Relaxed structures: amorphous C87H8B5 at 2.410 g/cm³

A learned potential made each cell by melting and quenching, and DFT then relaxed it at 0 K.

A cell of the glass, at a fixed density (B6C93H8), relaxed in r2SCAN+rVV10:
107
Lattice="9.3595 0 0 0 9.3595 0 0 0 9.3595" pbc="T T T"
H 3.436 9.092 0.223
C 8.9 8.39 0.286
C 9.16 0.633 0.429
C 4.749 5.19 0.436
C 8.006 1.589 0.548
C 4.079 2.82 0.575
C 1.588 4.557 0.58
C 1.175 5.947 0.599
C 4.978 1.618 0.698
H 5.945 2.045 0.844
C 4.583 6.483 0.986
C 7.248 3.833 1.182
C 4.439 4.06 1.217
C 4.998 7.846 1.157
C 3.866 8.814 1.196
C 7.286 6.2 1.351
H 1.957 8.111 1.449
C 0.66 0.912 1.633
C 7.647 2.569 1.627
C 9.142 7.781 1.599
C 0.537 6.509 1.737
C 4.744 0.604 1.819
C 1.537 3.567 1.76
C 5.872 8.825 1.856
B 3.4 6.532 2.022
C 2.875 8.053 2.028
C 7.128 4.953 2.061
C 1.237 2.111 2.152
C 7.781 7.282 2.208
C 7.107 8.568 2.352
C 0.264 9.051 2.47
C 4.187 4.127 2.556
C 3.251 5.178 2.76
C 4.047 1.403 2.94
C 2.039 4.292 3.046
C 0.235 6.039 3.016
C 7.423 2.335 3.068
C 8.201 9.255 3.134
C 2.908 0.861 3.401
C 4.038 2.908 3.387
C 2.617 8.762 3.358
C 7.073 4.783 3.48
C 1.191 8.594 3.536
C 1.839 1.901 3.643
C 0.83 4.905 3.615
C 8.307 6.819 3.593
C 7.675 1.13 3.687
C 2.639 3.168 3.945
C 6.981 3.455 3.981
H 4.758 2.988 4.205
H 3.183 8.269 4.151
H 9.19 1.961 4.277
C 8.461 8.204 4.307
C 7.571 5.856 4.514
C 0.538 8.23 4.64
C 0.779 1.868 4.784
C 0.333 4.38 4.794
C 7.261 0.816 5.025
C 6.52 3.195 5.311
C 8.637 5.076 5.334
C 2.425 3.57 5.383
C 7.607 8.758 5.411
C 0.992 3.204 5.554
C 5.099 6.172 5.622
B 6.373 1.77 5.734
C 6.601 6.413 5.788
C 1.138 8.796 5.797
C 0.524 0.79 5.907
B 4.608 4.815 5.88
C 8.37 0.514 6.091
C 4.35 7.205 6.114
C 3.156 4.345 6.209
C 6.689 7.943 6.332
C 5.19 8.337 6.329
C 2.356 8.495 6.342
C 5.999 4.139 6.382
C 2.938 7.208 6.539
C 4.597 0.191 6.614
C 8.248 4.74 6.59
C 3.168 0.26 6.674
C 5.301 1.42 6.701
C 6.942 5.33 6.838
C 0.531 2.898 6.983
C 2.505 1.35 7.211
C 0.987 1.398 7.244
C 8.56 3.495 7.195
C 4.695 2.398 7.448
C 2.59 4.94 7.535
C 2.281 6.32 7.467
B 8.036 0.449 7.616
C 5.381 3.664 7.632
H 1.112 3.504 7.672
C 7.328 8.377 7.732
C 3.365 2.207 7.85
C 7.663 3.023 8.135
C 0.364 0.416 8.327
C 6.703 5.5 8.34
C 7.691 1.697 8.546
C 5.469 4.767 8.62
B 1.392 6.924 8.634
C 0.703 8.343 8.675
C 2.361 4.206 8.781
C 7.702 7.745 8.87
C 3.113 2.996 8.972
B 7.077 4.084 9.042
H 5.027 1.045 9.134
C 7.255 6.456 9.334

A cell of the glass, at a fixed density (B5C93H9), relaxed in r2SCAN+rVV10:
107
Lattice="9.3337 0 0 0 9.3337 0 0 0 9.3337" pbc="T T T"
C 2.871 6.219 0.154
C 4.217 6.46 0.162
C 7.19 0.451 0.331
C 4.55 2.991 0.312
C 5.984 3.151 0.302
C 9.029 3.167 0.573
C 1.166 3.151 0.678
C 8.55 9.279 0.657
C 4.645 0.66 0.884
C 7.223 5.74 0.923
H 2.509 5.73 1.059
C 2.396 8.681 1.152
C 4.01 1.946 1.278
C 4.832 6.089 1.438
C 0.171 6.442 1.41
C 3.852 8.871 1.445
C 6.084 0.566 1.465
C 6.016 5.401 1.537
C 8.225 2.892 1.706
C 6.712 2.999 1.668
C 8.346 5.699 1.812
C 8.537 8.5 1.901
C 1.69 2.904 1.972
C 2.871 2.039 2.115
H 4.017 4.224 2.163
C 6.051 8.632 2.23
C 4.675 8.12 2.309
C 1.654 8.408 2.319
C 6.181 1.82 2.447
C 0.433 7.559 2.421
C 6.09 4.336 2.549
C 7.306 8.162 2.566
C 4.357 6.713 2.723
B 4.738 2.348 3.019
C 8.828 2.495 2.974
C 4.69 3.936 2.976
C 0.853 2.703 3.101
C 8.161 5.302 3.222
C 2.41 1.22 3.269
H 7.383 7.378 3.304
C 1.826 9.298 3.383
C 6.993 4.686 3.649
C 6.82 1.488 3.776
C 0.374 7.03 3.905
C 4.056 6.204 3.969
C 8.14 1.772 4.087
C 1.646 2.157 4.244
C 4.18 4.685 4.202
C 9.121 5.736 4.206
C 4.66 1.561 4.376
H 3.156 4.304 4.383
C 1.148 9.163 4.617
C 5.902 0.956 4.692
H 6.021 7.644 4.863
H 3.786 8.13 4.892
C 6.496 4.416 4.981
C 0.723 7.878 4.973
C 3.654 7.073 5.09
C 0.92 1.177 5.284
C 8.775 1.345 5.315
B 2.575 2.787 5.31
C 5.144 4.367 5.315
C 3.68 1.7 5.353
C 9.311 5.097 5.447
C 6.396 8.123 5.76
C 6.332 0.126 5.864
C 7.229 4.033 6.154
C 3.023 6.675 6.237
C 3.607 0.697 6.274
C 8.606 4.142 6.277
C 0.895 5.815 6.294
H 7.009 6.24 6.309
H 4.409 9.31 6.306
C 2.362 5.376 6.376
C 0.687 7.331 6.393
C 2.497 3.84 6.498
C 8.352 0.948 6.69
C 4.99 3.94 6.698
C 1.28 0.981 6.772
C 7.027 7.24 6.783
C 2.523 0.471 7.061
C 7.066 0.639 7.067
B 8.598 7.253 7.143
C 6.358 3.738 7.218
C 3.767 3.71 7.331
C 2.043 7.471 7.287
C 9.178 3.677 7.508
C 0.177 0.707 7.584
C 1.483 5.345 7.568
C 1.356 3.84 7.667
H 4.52 1.428 7.986
C 2.606 8.704 8.013
C 6.316 6.9 8.125
B 4.185 8.429 8.213
C 6.568 0.541 8.414
C 4.968 7.102 8.401
C 6.868 3.459 8.512
C 1.745 6.449 8.529
C 8.619 6.62 8.533
B 5.002 0.519 8.586
C 8.344 3.412 8.628
C 3.488 3.356 8.689
C 2.043 3.323 8.888
C 0.346 0.086 8.996
C 7.325 6.394 9.017
C 1.728 8.977 9.242
C 0.423 6.556 9.325

A cell of the glass, at a fixed density (B5C94H9), relaxed in r2SCAN+rVV10:
108
Lattice="9.3653 0 0 0 9.3653 0 0 0 9.3653" pbc="T T T"
C 7.717 1.903 0.14
C 1.429 3.083 0.079
H 1.142 5.941 0.127
C 3.383 7.5 0.074
C 7.108 8.041 0.053
C 2.131 8.184 0.125
H 4.794 5.383 0.217
C 4.29 1.335 0.35
H 0.365 3.086 0.289
C 2.232 4.147 0.348
C 5.06 4.342 0.275
C 6.823 2.888 0.559
C 8.957 9.063 0.685
C 6.488 9.28 0.686
C 1.546 5.317 0.919
C 7.817 0.707 0.994
C 8.29 7.761 1.04
C 5.539 6.805 1.129
C 4.28 7.475 1.171
C 1.96 9.049 1.249
C 0.726 0.19 1.466
H 0.675 4.974 1.477
H 2.166 5.939 1.552
C 3.663 1.383 1.692
C 5.07 3.836 1.673
H 6.095 9.046 1.671
C 3.161 0.049 1.927
C 6.157 3.006 1.855
C 8.502 6.845 2.07
C 6.209 6.612 2.327
C 4.105 8.405 2.253
C 8.16 1.037 2.384
C 3.163 2.434 2.444
C 0.195 0.967 2.502
C 3.872 3.684 2.506
C 7.473 5.957 2.561
H 8.755 3.552 3.139
C 6.395 2.491 3.189
C 0.158 7.029 3.151
C 1.966 2.524 3.334
C 7.294 1.458 3.431
C 3.203 4.527 3.37
C 4.926 8.462 3.372
C 0.812 1.716 3.516
C 5.745 7.256 3.641
C 1.968 3.912 3.741
C 1.15 6.14 3.661
B 7.495 5.054 3.819
C 3.579 5.823 3.828
C 0.877 4.759 3.865
C 0.019 8.165 3.933
C 5.001 5.961 4.023
C 2.456 6.726 4.049
C 8.85 4.165 4.074
C 5.735 3.266 4.284
B 8.005 8.698 4.318
C 5.974 4.801 4.429
C 2.395 8.061 4.568
C 4.666 9.312 4.561
C 7.854 0.855 4.708
C 6.882 7.634 4.693
C 1.118 8.663 4.666
C 9.314 1.7 4.781
H 7.486 6.698 4.768
C 8.862 3.065 5.142
C 3.467 8.942 5.109
C 5.153 2.548 5.276
B 0.952 0.591 5.474
C 5.386 1.048 5.544
B 5.167 5.456 5.766
C 6.995 0.876 6.039
C 6.323 7.779 6.082
C 3.227 0.274 6.344
C 4.35 3.148 6.356
C 8.194 3.095 6.364
C 3.998 4.554 6.367
H 1.504 3.363 6.472
C 1.952 0.69 6.629
C 5.568 6.755 6.562
C 1.461 4.417 6.706
C 2.708 5.109 6.778
C 4.567 0.842 6.851
C 7.612 1.948 6.899
C 6.754 8.936 7.013
C 0.185 4.978 7.054
C 4.175 2.195 7.335
C 8.334 4.203 7.261
C 0.104 6.353 7.333
C 2.616 6.438 7.366
C 1.349 7.042 7.551
C 5.512 0.174 7.823
C 1.379 1.33 7.765
C 8.223 6.837 7.82
C 5.105 6.879 7.947
C 9.346 0.935 7.978
C 7.883 8.267 8.08
C 8.16 1.725 8.239
C 7.299 4.612 8.189
C 3.739 6.901 8.199
C 7.285 5.993 8.409
C 1.182 8.115 8.469
C 9.236 8.935 8.52
C 2.053 2.087 8.665
C 3.574 2.271 8.675
C 6.348 3.872 9.044
C 6.184 6.847 9.095
C 5.387 0.482 9.178
B 3.653 3.728 9.265
